Relaxed point defects in Y3ScO6 (R-3)

Each is one defect in a periodic cell, named by the atoms that it adds and removes. Nearby atoms may have rearranged, and its site needn't be the most stable one. Unless it was free, the lattice is the bulk crystal's, which may come from another functional.

O in place of one Y atom (O49Sc8Y23, charge -5), loosely relaxed in r2SCAN:
80
Lattice="0 0 -10.9561 -9.4436 5.4522 -3.652 9.4436 5.4522 -3.652" pbc="T T T"
O 0.579 9.471 -16.85
Y -1.487 9.092 -16.007
O 2.839 8.453 -15.37
O -5.458 4.427 -13.862
O 4.029 4.459 -13.86
O -1.166 9.392 -13.822
O 7.689 5.434 -13.585
O 0.98 6.739 -13.362
O 0.597 3.922 -13.267
O -1.648 5.641 -13.333
Y -3.875 5.955 -13.206
Y 5.664 6.058 -13.216
Y 2.385 8.512 -13.212
Sc -4.788 2.767 -12.762
Sc 4.705 2.769 -12.742
Y 2.318 5.139 -12.387
Y -0.895 7.596 -12.395
Y -1.461 3.607 -12.323
Y -7.292 5.395 -12.259
O -5.62 6.875 -12.296
O 3.674 6.883 -12.278
O -3.104 7.936 -12.254
O 0.695 9.078 -11.775
O 2.949 3.101 -11.72
O -3.631 4.194 -11.683
O 5.842 4.257 -11.694
Sc -4.762 8.138 -10.936
Sc 4.692 8.136 -10.941
O 1.48 1.185 -10.451
O -1.096 4.209 -10.295
O 1.771 5.382 -10.305
O -0.829 7.203 -10.211
O -7.592 5.148 -10.033
O -4.114 6.628 -9.606
O 5.266 6.628 -9.572
O 3.082 8.339 -9.597
Y 0.84 8.695 -9.635
Y -3.195 4.502 -9.495
Y 6.143 4.572 -9.515
Y 2.197 3.039 -9.449
Sc -0.041 5.511 -9.14
Y 3.105 6.244 -8.656
Y -2.42 7.853 -8.696
O -1.023 9.597 -8.712
O -3.238 2.505 -8.64
O 4.081 4.208 -8.614
Y -6.222 6.32 -8.619
O -5.379 4.255 -8.528
O 7.497 5.587 -7.965
O -1.874 5.7 -8.03
O 1.035 7.161 -8.038
O 1.297 1.824 -7.914
O 1.17 4.473 -7.925
O -5.821 6.712 -6.461
O 3.546 6.707 -6.526
O -2.89 7.94 -6.523
O -0.854 1.626 -6.251
Y 0.825 3.108 -6.263
O -3.766 4.023 -5.958
O 3.112 2.931 -5.892
O 5.682 4.006 -5.944
Y -2.365 5.782 -5.885
Y 1.419 7.355 -5.884
Y 7.059 5.788 -5.838
Sc -0.029 0.031 -5.394
O -7.873 5.115 -5.234
Y -2.437 2.372 -5.029
O -1.046 4.165 -5.029
Y -5.665 4.874 -5.034
Y 3.783 4.907 -5.042
O -0.647 6.977 -4.976
O 1.621 5.27 -4.943
O -4.003 6.471 -4.394
O 5.368 6.501 -4.418
O 1.135 1.403 -4.278
Sc 0.006 5.369 -3.721
Sc 9.418 5.456 -3.684
O -2.918 2.513 -2.859
Y 1.478 1.835 -2.069
O -0.676 1.52 -1.371

O in place of one Y atom (O49Sc8Y23, charge -2, atomic moments summing to 0.9 μB), loosely relaxed in r2SCAN:
80
Lattice="0 0 -10.9561 -9.4436 5.4522 -3.652 9.4436 5.4522 -3.652" pbc="T T T"
O 0.614 9.377 -16.936
Y -1.464 9.043 -16.026
O 2.877 8.372 -15.382
O -5.468 4.435 -13.854
O 4.016 4.436 -13.862
O -1.105 9.395 -13.828
O 7.699 5.415 -13.516
O -1.641 5.679 -13.358
O 0.624 3.93 -13.329
O 0.998 6.737 -13.317
Y -3.868 5.983 -13.212
Y 5.662 6.008 -13.225
Y 2.423 8.487 -13.227
Sc 0.049 10.796 -12.73
Y -1.441 3.617 -12.369
Y -7.129 5.123 -12.366
Y 2.338 5.106 -12.377
O 3.678 6.874 -12.268
Y -0.868 7.584 -12.338
O -3.083 7.929 -12.277
O -5.716 6.875 -12.237
O 2.873 2.957 -11.76
O -3.622 4.204 -11.742
O 5.834 4.19 -11.701
O 0.748 9.163 -11.734
Sc -4.71 8.169 -10.962
Sc 4.72 8.168 -10.97
Sc -0.034 0.095 -10.886
O -1.094 4.274 -10.377
O 1.867 5.261 -10.252
O -7.595 5.2 -10.184
O -0.727 7.222 -10.184
O 1.191 1.221 -9.766
Y 2.329 3.043 -9.562
Y -3.157 4.528 -9.558
Y 6.177 4.555 -9.562
O -4.08 6.645 -9.64
O 5.346 6.641 -9.634
O 3.105 8.393 -9.622
Y 0.869 8.733 -9.534
Sc 0.011 5.421 -9.134
O -3.265 2.499 -8.741
Y -6.152 6.316 -8.719
Y 3.234 6.294 -8.724
Y -2.371 7.848 -8.705
O -0.996 9.625 -8.684
O 4.135 4.222 -8.65
O -5.362 4.25 -8.606
O -1.825 5.693 -8.053
O 7.618 5.681 -8.083
O 1.126 7.008 -8.081
O 1.035 4.012 -8.011
O -1.501 2.533 -7.279
O -0.626 1.661 -6.605
O -5.839 6.691 -6.562
O 3.602 6.674 -6.561
O -2.886 7.906 -6.54
O 3.133 2.953 -5.96
Y 0.931 3.336 -6.001
O -3.738 4.02 -5.962
O 5.739 4.022 -5.994
Y -2.334 5.763 -5.919
Y 7.133 5.784 -5.89
Y 1.459 7.307 -5.934
Sc 4.721 8.175 -5.493
Y -5.622 4.908 -5.056
Y 3.872 4.922 -5.054
Y -2.412 2.385 -5.049
O -0.98 4.122 -4.998
O -7.832 5.234 -5.035
O 1.646 5.226 -4.975
O -0.607 6.94 -5.018
O 1.1 1.477 -4.471
O -4.01 6.459 -4.416
O 5.444 6.476 -4.449
Sc 0.006 5.437 -3.682
O -2.9 2.503 -2.912
Y 1.451 1.838 -2.281
Sc 4.72 2.726 -1.832
O -0.613 1.54 -1.375

O in place of one Y atom (O49Sc8Y23, charge -4, atomic moments summing to 0.9 μB), loosely relaxed in r2SCAN:
80
Lattice="0 0 -10.9561 -9.4436 5.4522 -3.652 9.4436 5.4522 -3.652" pbc="T T T"
O 0.572 9.445 -16.866
Sc 4.665 8.205 -16.416
Y -1.495 9.073 -15.992
O 2.836 8.43 -15.369
Sc 9.361 5.473 -14.595
O 3.995 4.44 -13.857
O -5.475 4.442 -13.849
O -1.151 9.394 -13.817
O 7.659 5.415 -13.558
O 0.598 3.926 -13.284
O -1.645 5.654 -13.339
O 0.986 6.732 -13.343
Y -3.865 5.969 -13.209
Y 5.638 6.049 -13.211
Y 2.386 8.508 -13.2
Sc 4.698 2.754 -12.747
Y 2.316 5.123 -12.37
Y -0.88 7.604 -12.372
Y -1.461 3.615 -12.337
Y -7.212 5.269 -12.289
O -5.63 6.889 -12.296
O 3.666 6.878 -12.26
O -3.091 7.941 -12.256
O 0.714 9.109 -11.751
O 2.905 3.032 -11.711
O -3.638 4.199 -11.697
O 5.818 4.234 -11.685
Sc 4.711 8.156 -10.961
Sc -4.732 8.143 -10.938
O -1.103 4.264 -10.333
O 1.826 5.339 -10.269
O 1.323 1.253 -10.179
O -0.789 7.242 -10.192
O -7.573 5.161 -10.066
O -4.104 6.637 -9.61
O 5.279 6.643 -9.588
O 3.086 8.39 -9.612
Y 0.849 8.754 -9.596
Y -3.184 4.508 -9.509
Y 6.154 4.578 -9.52
Y 2.276 3.091 -9.45
Sc -0.029 5.515 -9.148
O -3.241 2.505 -8.668
Y 3.159 6.298 -8.68
Y -2.41 7.858 -8.688
O -1.024 9.62 -8.691
O 4.104 4.235 -8.598
O -5.371 4.255 -8.553
Y -6.201 6.316 -8.649
O 1.073 7.139 -8.064
O 1.249 1.687 -7.972
O 7.515 5.594 -7.973
O -1.859 5.712 -8.037
O 1.084 4.357 -7.949
O -5.834 6.704 -6.488
O 3.549 6.699 -6.53
O -2.9 7.933 -6.521
O -0.846 1.64 -6.262
Y 0.775 3.146 -6.205
O 3.076 2.916 -5.969
O -3.748 4.025 -5.965
O 5.681 4.005 -5.936
Y -2.355 5.78 -5.896
Y 1.417 7.339 -5.903
Y 7.053 5.793 -5.847
Sc -0.032 0.024 -5.425
Y 3.774 4.891 -5.054
O -7.855 5.191 -5.071
Y -2.434 2.373 -5.031
O -1.03 4.157 -5.027
Y -5.638 4.894 -5.038
O 1.603 5.239 -4.975
O -0.641 6.97 -4.984
O -4.005 6.465 -4.401
O 5.355 6.487 -4.42
O 1.139 1.419 -4.322
Sc 0.005 5.389 -3.713
O -2.926 2.509 -2.863
Y 1.448 1.842 -2.166
O -0.669 1.524 -1.368

O in place of one Sc atom (O49Sc7Y24, charge +1, atomic moments summing to 1.7 μB), loosely relaxed in r2SCAN:
80
Lattice="0 0 -10.9561 -9.4436 5.4522 -3.652 9.4436 5.4522 -3.652" pbc="T T T"
O 0.632 9.316 -16.823
Sc -4.693 8.187 -16.437
Y -1.42 9.053 -16.01
O 2.878 8.379 -15.382
Sc -0.01 5.428 -14.584
O -5.447 4.436 -13.858
O 3.962 4.435 -13.833
O -1.112 9.396 -13.83
O 0.986 6.72 -13.267
O 0.554 3.856 -13.243
O -1.628 5.667 -13.24
Y -3.86 6.008 -13.218
Y 5.52 6.004 -13.218
Y 2.373 8.512 -13.218
O 7.735 5.687 -13.15
Sc -4.76 2.751 -12.773
Y -7.151 5.118 -12.408
Y -1.501 3.655 -12.34
Y 2.297 5.099 -12.344
O -5.728 6.894 -12.287
O 3.676 6.877 -12.267
Y -0.871 7.655 -12.314
O -3.1 7.955 -12.273
O 2.897 2.939 -11.713
O -3.62 4.222 -11.721
O 5.844 4.238 -11.743
O 0.743 9.192 -11.715
Sc -4.731 8.17 -10.974
Sc 4.712 8.162 -10.963
O -1.123 3.979 -10.205
O -7.609 5.218 -10.214
O 1.835 5.24 -10.188
O -0.757 7.304 -10.104
Y 2.417 3.088 -9.56
Y 6.184 4.569 -9.59
O -4.103 6.657 -9.625
O 5.346 6.652 -9.645
O 3.131 8.367 -9.623
O 1.018 1.353 -9.494
Y -3.287 4.558 -9.549
Y 0.973 8.79 -9.528
Sc -9.431 5.447 -9.14
Sc 0.004 5.482 -9.12
Y -0.886 2.189 -8.712
Y -6.191 6.317 -8.721
Y 3.281 6.327 -8.697
Y -2.451 7.791 -8.695
O -3.128 2.491 -8.649
O -5.357 4.233 -8.628
O 4.121 4.244 -8.629
O -0.986 9.87 -8.607
O 0.73 3.766 -8.074
O -1.861 5.677 -8.082
O 7.57 5.675 -8.095
O 1.132 6.949 -8.058
O -5.77 6.754 -6.584
O -0.733 1.719 -6.546
O 3.638 6.653 -6.53
O -2.826 7.975 -6.548
O 3.092 2.946 -6.004
O -3.683 4.017 -6.03
O 5.729 3.992 -5.969
Y 6.918 5.82 -6.023
Y 0.868 3.251 -5.904
Y -2.309 5.789 -5.904
Y 1.468 7.253 -5.899
O -7.677 5.222 -5.195
Y -2.385 2.398 -5.09
Y -5.543 4.907 -5.078
O -1.005 4.162 -4.971
Y 3.817 4.872 -5.029
O -0.591 6.946 -4.961
O 1.62 5.199 -4.938
O 1.124 1.484 -4.416
O -3.957 6.474 -4.425
O 5.428 6.466 -4.422
O 8.916 5.532 -4.135
O -2.841 2.514 -2.884
Y 1.548 1.782 -2.246
O -0.666 1.283 -1.3

O in place of one Sc atom (O49Sc7Y24, charge -1), loosely relaxed in r2SCAN:
80
Lattice="0 0 -10.9561 -9.4436 5.4522 -3.652 9.4436 5.4522 -3.652" pbc="T T T"
O 0.634 9.247 -16.823
Sc -4.686 8.183 -16.424
Y -1.372 9.111 -16.024
O 2.901 8.364 -15.37
Sc -0.014 5.425 -14.58
O -5.457 4.445 -13.85
O 3.986 4.429 -13.825
O -1.103 9.384 -13.807
O 0.999 6.714 -13.261
O 0.565 3.852 -13.229
O -1.626 5.658 -13.223
Y -3.868 6.001 -13.202
Y 5.6 5.993 -13.172
Y 2.386 8.514 -13.241
O 7.701 5.702 -12.946
Sc -4.776 2.758 -12.759
Y -7.262 5.146 -12.485
Y -1.493 3.624 -12.348
Y 2.32 5.088 -12.348
O -5.7 6.887 -12.275
O 3.69 6.877 -12.264
Y -0.855 7.649 -12.313
O -3.083 7.95 -12.245
O 2.901 2.931 -11.712
O -3.607 4.222 -11.715
O 5.779 4.159 -11.688
O 0.766 9.187 -11.714
Sc 4.725 8.169 -10.979
O -1.109 3.975 -10.217
O -7.617 5.219 -10.231
O 1.848 5.244 -10.194
O -0.742 7.291 -10.117
O 5.35 6.647 -9.664
Y 6.189 4.556 -9.59
O -4.095 6.665 -9.616
O 3.162 8.368 -9.612
O 1.053 1.421 -9.495
Y 2.395 3.069 -9.539
Y -3.261 4.565 -9.547
Y 0.993 8.791 -9.518
Sc -9.425 5.445 -9.138
Sc 0.018 5.473 -9.106
O -0.968 9.808 -8.854
Y -0.845 2.121 -8.732
Y -6.192 6.317 -8.728
Y 3.285 6.32 -8.691
Y -2.43 7.826 -8.708
O -3.125 2.545 -8.645
O -5.359 4.241 -8.638
O 4.137 4.253 -8.601
O -1.853 5.7 -8.085
O 7.566 5.686 -8.104
O 1.146 6.957 -8.068
O 0.726 3.848 -8.023
Sc 4.708 2.718 -7.318
O -5.756 6.722 -6.587
O -2.812 7.997 -6.558
O -0.708 1.724 -6.526
O 3.639 6.654 -6.529
O 3.09 2.948 -5.992
O -3.672 4.02 -6.036
Y 6.898 5.836 -6.02
Y 0.869 3.258 -5.902
O 5.696 4.002 -5.95
Y -2.299 5.805 -5.909
Y 1.442 7.273 -5.885
O -7.659 5.208 -5.15
Y -2.382 2.392 -5.102
Y -5.533 4.901 -5.068
O -1.008 4.149 -4.954
Y 3.817 4.89 -5.008
O 1.622 5.187 -4.903
O -0.622 6.911 -4.932
O 1.14 1.469 -4.403
O -3.943 6.454 -4.42
O 5.428 6.482 -4.401
O 8.498 5.557 -4.302
O -2.891 2.536 -2.915
Y 1.554 1.76 -2.214
O -0.634 1.328 -1.489

O in place of one Sc atom (O49Sc7Y24, charge -3), loosely relaxed in r2SCAN:
80
Lattice="0 0 -10.9561 -9.4436 5.4522 -3.652 9.4436 5.4522 -3.652" pbc="T T T"
O 0.639 9.249 -16.791
Y -1.408 9.138 -16.113
O 2.916 8.353 -15.355
O -5.403 4.37 -13.858
O -1.145 9.423 -13.867
O 3.959 4.452 -13.844
O 0.611 3.991 -13.253
O -1.648 5.687 -13.301
O 0.982 6.777 -13.329
Y -3.877 5.965 -13.211
Y 5.56 6.003 -13.187
Y 2.369 8.55 -13.247
O 7.674 5.71 -13.122
Sc 4.695 2.745 -12.758
Y -7.234 5.138 -12.529
Y -1.475 3.597 -12.356
Y -0.897 7.643 -12.388
Y 2.305 5.147 -12.34
O -5.689 6.888 -12.331
O 3.661 6.913 -12.257
O -3.109 7.954 -12.272
O 2.878 3.065 -11.691
O -3.618 4.207 -11.701
O 5.769 4.196 -11.691
O 0.696 9.166 -11.725
Sc -4.748 8.161 -10.965
Sc 4.68 8.179 -10.937
O -0.779 7.063 -10.251
O -1.146 3.934 -10.175
O -7.622 5.223 -10.209
O 1.812 5.26 -10.177
O -4.164 6.632 -9.657
Y 6.169 4.568 -9.563
O 5.313 6.645 -9.632
O 3.082 8.356 -9.601
Y 2.368 3.075 -9.524
Y -3.298 4.558 -9.548
Y 0.756 8.625 -9.539
O 1.05 1.445 -9.215
Sc -0.045 5.417 -9.108
Sc 9.425 5.452 -9.13
O -1.082 9.461 -8.803
Y -0.9 2.099 -8.739
Y -6.235 6.333 -8.683
Y 3.231 6.324 -8.679
Y -2.449 7.825 -8.716
O -3.179 2.534 -8.618
O -5.385 4.26 -8.587
O 4.093 4.252 -8.603
O -1.909 5.666 -8.062
O 0.693 3.863 -7.995
O 7.575 5.659 -8.045
O 1.07 6.923 -8.046
O -0.779 1.714 -6.513
O -5.825 6.727 -6.541
O 3.58 6.656 -6.528
O -2.898 7.964 -6.545
O 3.061 2.937 -6.002
O -3.722 4.009 -5.975
O 5.671 3.996 -5.976
Y 0.833 3.25 -5.907
Y -2.355 5.8 -5.892
Y 1.431 7.272 -5.872
Y 7.233 5.749 -5.795
Sc 4.716 8.156 -5.467
O -7.811 5.108 -5.343
Y -5.602 4.904 -5.051
Y 3.849 4.9 -5.051
Y -2.425 2.363 -5.016
O -0.66 6.925 -4.978
O -1.039 4.137 -4.944
O 1.607 5.182 -4.939
O 1.093 1.481 -4.399
O 5.462 6.436 -4.408
O -4.003 6.462 -4.412
O -7.46 5.893 -4.127
Sc -0.025 5.444 -3.653
O -2.924 2.511 -2.889
Y 1.395 1.869 -2.139
O -0.65 1.634 -1.479

O in place of one Sc atom (O49Sc7Y24, charge -5), loosely relaxed in r2SCAN:
80
Lattice="0 0 -10.9561 -9.4436 5.4522 -3.652 9.4436 5.4522 -3.652" pbc="T T T"
O 0.615 9.397 -16.957
Y -1.48 9.15 -16.012
O 2.854 8.384 -15.398
O 5.332 6.51 -15.278
Sc 0.013 5.515 -14.56
O 7.652 5.569 -13.944
O -1.223 8.868 -13.922
O -5.417 4.449 -13.813
O 3.956 4.381 -13.836
O 1.093 6.721 -13.289
O 0.644 3.977 -13.214
O -1.581 5.683 -13.192
Y -3.792 6.036 -13.164
Y 2.407 8.581 -13.172
Y 5.668 5.914 -13.04
Sc -4.709 2.725 -12.715
Y -7.089 5.119 -12.354
Y -1.409 3.612 -12.319
Y 2.377 5.107 -12.334
O -5.688 6.912 -12.302
Y -0.776 7.635 -12.274
O 3.727 6.887 -12.229
O -3.039 7.916 -12.114
O 2.841 2.888 -11.7
O 5.583 4.035 -11.685
O -3.607 4.264 -11.676
O 0.926 8.922 -11.615
O 7.47 5.664 -11.441
O -7.286 5.227 -10.26
O -1.105 3.945 -10.168
O 1.883 5.219 -10.183
O -0.71 7.075 -10.089
Y 6.449 4.636 -9.659
O 0.974 1.256 -9.601
O -4.091 6.68 -9.594
O 5.339 6.676 -9.642
Y 2.403 3.043 -9.533
Y -3.251 4.591 -9.526
O 3.178 8.372 -9.536
Y 0.945 8.645 -9.53
Sc 0.025 5.37 -9.086
O -3.152 2.545 -8.713
O 4.174 4.229 -8.67
Y 3.353 6.277 -8.682
Y -6.224 6.375 -8.734
Y -2.355 7.824 -8.683
O -0.92 9.548 -8.745
Y -0.964 1.994 -8.545
O -5.305 4.274 -8.531
O 0.823 3.731 -8.078
O -1.824 5.635 -8.016
O 1.178 6.872 -8.034
O 7.302 5.682 -7.881
Sc -4.682 2.726 -7.277
Sc 4.775 2.794 -7.299
O -0.859 2.236 -6.465
O -5.801 6.596 -6.516
O 3.647 6.685 -6.532
O -2.872 7.911 -6.532
O 3.122 3.025 -6.054
O -3.681 4.002 -5.942
Y -2.293 5.758 -5.859
Y 1.465 7.313 -5.902
Y 0.853 3.318 -5.846
O 5.722 4.003 -5.826
Y 7.098 5.787 -5.743
Sc -4.734 8.11 -5.484
O -0.57 6.946 -5.059
Y -2.365 2.318 -4.954
Y -5.556 4.883 -5.026
Y 3.847 4.924 -4.994
O -7.762 5.197 -4.994
O 1.639 5.273 -4.932
O -1.055 4.22 -4.742
O 1.314 1.788 -4.367
O -3.951 6.415 -4.383
Sc -9.401 5.442 -3.723
O -2.866 2.537 -2.743
Y 1.492 1.857 -2.278
O -0.53 1.541 -1.396

O in place of one Sc atom (O49Sc7Y24, charge +2, atomic moments summing to 2.6 μB), loosely relaxed in r2SCAN:
80
Lattice="0 0 -10.9561 -9.4436 5.4522 -3.652 9.4436 5.4522 -3.652" pbc="T T T"
O 0.619 9.35 -16.847
Sc -4.702 8.184 -16.433
Y -1.433 9.032 -15.989
O 2.844 8.395 -15.398
Sc -0.008 5.438 -14.587
O -5.453 4.445 -13.847
O 3.963 4.424 -13.831
O -1.116 9.391 -13.824
O 0.985 6.726 -13.265
O 0.556 3.871 -13.242
O -1.631 5.671 -13.244
Y -3.857 6.017 -13.207
Y 5.527 6.001 -13.221
Y 2.366 8.514 -13.22
O 7.792 5.673 -13.128
Sc -4.762 2.749 -12.77
Sc 0.006 10.899 -12.79
Y -7.143 5.132 -12.385
Y -1.509 3.664 -12.342
Y 2.299 5.117 -12.342
O -5.742 6.901 -12.287
O 3.691 6.877 -12.283
Y -0.876 7.655 -12.319
O -3.106 7.955 -12.269
O 5.856 4.238 -11.752
O 2.892 2.953 -11.711
O -3.63 4.225 -11.721
O 0.743 9.19 -11.702
Sc 4.715 8.165 -10.969
O -1.124 3.972 -10.206
O -7.604 5.225 -10.202
O 1.842 5.251 -10.186
O -0.755 7.285 -10.106
Y 2.414 3.097 -9.558
Y -3.291 4.557 -9.553
Y 6.181 4.572 -9.583
O -4.11 6.652 -9.622
O 5.337 6.662 -9.643
O 3.121 8.41 -9.626
O 0.999 1.334 -9.525
Y 0.946 8.724 -9.547
Sc 0.001 5.467 -9.126
Y -0.877 2.203 -8.695
Y -6.197 6.309 -8.71
Y 3.287 6.332 -8.698
Y -2.46 7.783 -8.692
O -0.968 9.875 -8.655
O -3.114 2.475 -8.648
O -5.351 4.228 -8.636
O 4.113 4.249 -8.627
O 0.734 3.754 -8.078
O -1.857 5.667 -8.085
O 7.565 5.678 -8.1
O 1.129 6.947 -8.063
Sc 4.706 2.721 -7.314
O -0.73 1.722 -6.535
O -5.822 6.687 -6.535
O 3.637 6.655 -6.531
O -2.843 7.963 -6.544
O 3.095 2.94 -5.986
O -3.687 4.02 -6.018
O 5.729 3.986 -5.963
Y 6.902 5.819 -6.033
Y 0.872 3.249 -5.904
Y -2.293 5.782 -5.914
Y 1.473 7.244 -5.907
Y -2.38 2.398 -5.084
O -7.721 5.233 -5.11
O -1.001 4.163 -4.967
Y -5.497 4.899 -5.043
Y 3.819 4.869 -5.027
O -0.584 6.955 -4.968
O 1.621 5.206 -4.946
O 1.12 1.486 -4.402
O -3.946 6.471 -4.424
O 5.423 6.471 -4.414
O 9.05 5.517 -4.254
O -2.853 2.517 -2.879
Y 1.533 1.853 -2.256
O -0.647 1.27 -1.354

O in place of one Sc atom (O49Sc7Y24, charge -2, atomic moments summing to 0.9 μB), loosely relaxed in r2SCAN:
80
Lattice="0 0 -10.9561 -9.4436 5.4522 -3.652 9.4436 5.4522 -3.652" pbc="T T T"
O 0.654 9.267 -16.78
Y -1.403 9.139 -16.112
O 2.921 8.366 -15.348
O -7.517 5.973 -14.952
O -5.416 4.388 -13.85
O -1.141 9.419 -13.866
O 3.956 4.441 -13.848
O 0.612 3.99 -13.265
O -1.647 5.692 -13.308
O 0.984 6.775 -13.33
Y -3.872 5.984 -13.197
Y 5.559 5.994 -13.189
Y 2.366 8.547 -13.236
O 7.671 5.707 -13.127
Sc 4.697 2.739 -12.765
Y -7.191 5.092 -12.468
Y -1.483 3.604 -12.366
Y -0.895 7.645 -12.387
Y 2.304 5.152 -12.35
O -5.717 6.894 -12.315
O 3.664 6.914 -12.257
O -3.111 7.956 -12.265
O 2.871 3.048 -11.707
O -3.62 4.219 -11.711
O 5.762 4.179 -11.694
O 0.701 9.176 -11.715
Sc 4.678 8.185 -10.947
O -1.152 3.932 -10.185
O -7.619 5.238 -10.207
O 1.831 5.256 -10.181
O -0.749 7.052 -10.246
Y -3.299 4.565 -9.557
Y 6.171 4.569 -9.567
O -4.159 6.638 -9.645
O 5.311 6.656 -9.64
O 3.07 8.405 -9.599
Y 2.407 3.099 -9.549
Y 0.753 8.618 -9.539
O 1.029 1.402 -9.394
Sc -0.037 5.401 -9.121
Sc 9.412 5.45 -9.132
Y -0.938 2.098 -8.752
O -1.07 9.469 -8.82
Y -6.231 6.331 -8.674
Y 3.244 6.339 -8.683
Y -2.439 7.826 -8.72
O -3.174 2.536 -8.616
O -5.381 4.259 -8.597
O 4.098 4.262 -8.6
O 0.719 3.758 -8.055
O -1.887 5.657 -8.066
O 7.573 5.666 -8.054
O 1.077 6.901 -8.05
Sc 4.694 2.715 -7.302
O -2.909 7.951 -6.552
O -0.767 1.704 -6.536
O -5.878 6.666 -6.498
O 3.582 6.668 -6.531
O 3.063 2.933 -5.99
O -3.729 4.015 -5.97
O 5.674 3.998 -5.971
Y 0.837 3.245 -5.915
Y -2.34 5.798 -5.9
Y 1.433 7.281 -5.876
Y 7.225 5.751 -5.804
Sc 4.724 8.15 -5.467
Y 3.845 4.901 -5.055
O -7.871 5.12 -5.086
Y -2.417 2.363 -5.023
O -1.032 4.136 -4.959
Y -5.555 4.889 -5.035
O 1.604 5.186 -4.957
O -0.657 6.932 -4.986
O 1.088 1.486 -4.399
O 5.456 6.441 -4.406
O -4.003 6.453 -4.412
Sc -0.023 5.45 -3.665
O -2.932 2.515 -2.9
Y 1.372 1.895 -2.174
O -0.648 1.636 -1.497

O in place of one Sc atom (O49Sc7Y24, charge -4, atomic moments summing to 0.9 μB), loosely relaxed in r2SCAN:
80
Lattice="0 0 -10.9561 -9.4436 5.4522 -3.652 9.4436 5.4522 -3.652" pbc="T T T"
O 0.632 9.387 -16.95
Y -1.437 9.084 -15.986
O 2.864 8.377 -15.397
Sc 0.015 5.476 -14.574
O -1.242 8.884 -13.895
O -5.416 4.448 -13.82
O 3.964 4.412 -13.828
O 7.699 5.598 -13.7
O 1.077 6.718 -13.324
O 0.633 3.969 -13.201
O -1.589 5.666 -13.223
Y -3.799 6.026 -13.17
Y 2.388 8.595 -13.173
Y 5.611 5.969 -13.123
Sc -4.716 2.727 -12.733
Y -1.429 3.603 -12.324
Y -7.085 5.122 -12.343
Y 2.356 5.131 -12.332
O -5.689 6.91 -12.309
Y -0.78 7.612 -12.277
O 3.715 6.904 -12.241
O -3.05 7.907 -12.13
O 2.879 2.934 -11.695
O 5.737 4.121 -11.747
O -3.614 4.25 -11.682
O 0.914 8.901 -11.61
O 7.665 5.764 -11.353
O -7.287 5.236 -10.252
O -1.119 3.972 -10.177
O 1.874 5.226 -10.177
O -0.728 7.095 -10.078
O 5.345 6.652 -9.673
O 0.997 1.27 -9.629
Y 6.397 4.575 -9.602
O -4.107 6.681 -9.586
Y 2.412 3.052 -9.534
Y -3.275 4.599 -9.531
O 3.17 8.374 -9.53
Y 0.931 8.657 -9.528
Sc 0.017 5.401 -9.085
O -3.153 2.545 -8.715
O 4.175 4.225 -8.666
Y 3.346 6.283 -8.689
Y -6.234 6.368 -8.71
Y -2.372 7.825 -8.674
O -0.949 9.565 -8.68
Y -0.915 2.106 -8.646
O -5.315 4.277 -8.517
O 0.783 3.716 -8.089
O -1.835 5.631 -8.016
O 1.172 6.878 -8.032
O 7.3 5.668 -7.913
Sc -4.692 2.731 -7.279
Sc 4.764 2.768 -7.295
O -0.867 2.107 -6.51
O -5.794 6.638 -6.493
O 3.646 6.671 -6.533
O -2.865 7.906 -6.525
O 3.109 3.007 -6.06
Y 0.845 3.264 -5.86
O -3.686 3.994 -5.931
Y -2.301 5.753 -5.86
Y 1.472 7.295 -5.891
O 5.714 3.996 -5.845
Y 7.101 5.775 -5.799
Sc -4.709 8.142 -5.47
Y -2.374 2.311 -4.974
Y -5.56 4.894 -5.033
Y 3.835 4.905 -5.011
O -7.775 5.205 -4.978
O 1.627 5.234 -4.957
O -0.573 6.933 -5.044
O -1.032 4.182 -4.814
O -3.954 6.44 -4.38
O 5.367 6.49 -4.354
O 1.301 1.779 -4.34
Sc -9.405 5.433 -3.697
O -2.868 2.53 -2.771
Y 1.487 1.864 -2.25
O -0.563 1.527 -1.35
